Relaxed structures: Mn6CAs2

In Mn6CAs2 at 10 GPa, every Mn atom was replaced by Fe, Co, Cu or Zn. Each began in the structure of Mn6CAs2, and the atoms and the lattice relaxed at 10 GPa within its symmetry.

Fe6CAs2 (P-31m), at 10 GPa, spin-polarized, relaxed in PBEsol:
{"group": "P-31m", "cell": {"a": 4.531, "c": 5.666}, "sites": [["As", "2d", "1/3", "2/3", 0.5], ["C", "1a", 0, 0, 0], ["Fe", "6k", 0, 0.3492, 0.173]]}

Fe6CAs2 (P-31m), at 10 GPa, spin-polarized, relaxed in HSE06 (doubtful):
{"group": "P-31m", "cell": {"a": 4.603, "c": 6.321}, "sites": [["As", "2d", "1/3", "2/3", 0.5], ["C", "1a", 0, 0, 0], ["Fe", "6k", 0, 0.3544, 0.1717]]}

Co6CAs2 (P-31m), at 10 GPa, spin-polarized, relaxed in PBEsol:
{"group": "P-31m", "cell": {"a": 4.444, "c": 5.701}, "sites": [["As", "2d", "1/3", "2/3", 0.5], ["C", "1a", 0, 0, 0], ["Co", "6k", 0, 0.3424, 0.1819]]}

Co6CAs2 (P-31m), at 10 GPa, spin-polarized, relaxed in HSE06 (doubtful):
{"group": "P-31m", "cell": {"a": 4.565, "c": 6.086}, "sites": [["As", "2d", "1/3", "2/3", 0.5], ["C", "1a", 0, 0, 0], ["Co", "6k", 0, 0.3405, 0.1774]]}

Cu6CAs2 (P-31m), at 10 GPa, relaxed in PBEsol:
{"group": "P-31m", "cell": {"a": 4.578, "c": 6.106}, "sites": [["As", "2d", "1/3", "2/3", 0.5], ["C", "1a", 0, 0, 0], ["Cu", "6k", 0, 0.3503, 0.1715]]}

Cu6CAs2 (P-31m), at 10 GPa, relaxed in HSE06:
{"group": "P-31m", "cell": {"a": 4.619, "c": 6.186}, "sites": [["As", "2d", "1/3", "2/3", 0.5], ["C", "1a", 0, 0, 0], ["Cu", "6k", 0, 0.3471, 0.1739]]}

Zn6CAs2 (P-31m), at 10 GPa, relaxed in PBEsol:
{"group": "P-31m", "cell": {"a": 5.954, "c": 4.329}, "sites": [["As", "2d", "1/3", "2/3", 0.5], ["C", "1a", 0, 0, 0], ["Zn", "6k", 0, 0.302, 0.2129]]}

Zn6CAs2 (P-31m), at 10 GPa, relaxed in HSE06:
{"group": "P-31m", "cell": {"a": 5.982, "c": 4.453}, "sites": [["As", "2d", "1/3", "2/3", 0.5], ["C", "1a", 0, 0, 0], ["Zn", "6k", 0, 0.3003, 0.2164]]}
